Relaxed crystal structures

Rb3NbSe2S2 (Fmm2), relaxed in r2SCAN+rVV10:
{"group": "Fmm2", "cell": {"a": 10.317, "b": 12.498, "c": 8.329}, "sites": [["Rb", "4a", 0, 0, 0], ["Rb", "8b", 0.25, 0.25, 0.0972], ["Nb", "4a", 0, 0, 0.5044], ["Se", "8c", 0, 0.1646, 0.3466], ["S", "8d", 0.1762, 0, 0.6658]]}

KCu2NbS4 (Ama2), relaxed in r2SCAN+rVV10:
{"group": "Ama2", "cell": {"a": 7.343, "b": 18.14, "c": 5.472}, "sites": [["K", "4b", 0.75, 0.1787, 0.75], ["Nb", "4b", 0.25, 0.1129, 0.0026], ["Cu", "4a", 0, 0, 0.0245], ["Cu", "4b", 0.25, 0.1058, 0.5027], ["S", "8c", -0.0029, 0.1067, 0.2508], ["S", "4b", 0.25, 0.006, 0.7655], ["S", "4b", 0.25, 0.2114, 0.7432]]}

KAg2NbS4 (I-42m), relaxed in r2SCAN+rVV10:
{"group": "I-42m", "cell": {"a": 6.77, "c": 8.429}, "sites": [["K", "2b", 0, 0, 0.5], ["Nb", "2a", 0, 0, 0], ["Ag", "4d", 0, 0.5, 0.25], ["S", "8i", 0.1963, 0.1963, 0.1551]]}

RbAg2NbS4 (Ama2), relaxed in r2SCAN+rVV10:
{"group": "Ama2", "cell": {"a": 7.718, "b": 18.969, "c": 5.907}, "sites": [["Rb", "4b", 0.75, 0.1764, 0.75], ["Nb", "4b", 0.25, 0.1177, -0.0031], ["Ag", "4a", 0, 0, 0.0604], ["Ag", "4b", 0.25, 0.1167, 0.4977], ["S", "8c", 0.0022, 0.1217, 0.2197], ["S", "4b", 0.25, 0.0153, 0.775], ["S", "4b", 0.25, 0.2163, 0.778]]}

TlCu2NbS4 (Ama2), relaxed in r2SCAN+rVV10:
{"group": "Ama2", "cell": {"a": 7.277, "b": 18.011, "c": 5.481}, "sites": [["Tl", "4b", 0.75, 0.1812, 0.75], ["Nb", "4b", 0.25, 0.1143, -0.005], ["Cu", "4a", 0, 0, 0.0173], ["Cu", "4b", 0.25, 0.1065, 0.495], ["S", "8c", -0.0048, 0.1074, 0.2431], ["S", "4b", 0.25, 0.0067, 0.7575], ["S", "4b", 0.25, 0.2131, 0.7331]]}

K4Nb2S11 (C2), relaxed in r2SCAN+rVV10:
{"group": "C2", "cell": {"a": 16.019, "b": 7.537, "c": 9.249, "beta": 126}, "sites": [["K", "4c", 0.2239, 0.217, 0.1106], ["K", "4c", 0.0925, 0.2959, 0.393], ["Nb", "4c", 0.0088, -0.1568, 0.8182], ["S", "2a", 0, 0.0817, 0], ["S", "4c", 0.1402, 0.712, 0.1172], ["S", "4c", 0.0933, 0.5528, 0.8947], ["S", "4c", 0.8868, 0.706, 0.5245], ["S", "4c", 0.8252, -0.0844, 0.5767], ["S", "4c", 0.0939, 0.0141, 0.7478]]}

NaCu2NbS4 (Ama2), relaxed in r2SCAN+rVV10:
{"group": "Ama2", "cell": {"a": 7.387, "b": 17.844, "c": 5.483}, "sites": [["Na", "4b", 0.75, 0.171, 0.84], ["Nb", "4b", 0.25, 0.1138, -0.0424], ["Cu", "4a", 0, 0, -0.0235], ["Cu", "4b", 0.25, 0.1061, 0.4588], ["S", "8c", -0.0009, 0.1072, 0.2072], ["S", "4b", 0.25, 0.0045, 0.7209], ["S", "4b", 0.25, 0.2131, 0.6985]]}

TlCu2NbS4 (Pbcm), relaxed in r2SCAN+rVV10:
{"group": "Pbcm", "cell": {"a": 5.481, "b": 18.098, "c": 7.275}, "sites": [["Tl", "4d", 0.7646, 0.0681, 0.25], ["Nb", "4d", -0.0074, 0.3637, 0.25], ["Cu", "4c", 0.0143, 0.25, 0], ["Cu", "4d", 0.4925, 0.3561, 0.25], ["S", "8e", 0.2408, 0.3567, -0.005], ["S", "4d", 0.7548, 0.2566, 0.25], ["S", "4d", 0.7307, 0.462, 0.25]]}

TlCu2NbS4 (P2), relaxed in r2SCAN+rVV10:
{"group": "P2", "cell": {"a": 5.489, "b": 5.49, "c": 6.971, "beta": 112.12}, "sites": [["Tl", "1d", 0.5, 0.75, 0.5], ["Nb", "1a", 0, 0.0012, 0], ["Cu", "1a", 0, 0.5007, 0], ["Cu", "1c", 0.5, -0.0005, 0], ["S", "2e", 0.3426, 0.2442, 0.199], ["S", "2e", 0.8515, 0.7527, 0.1995]]}
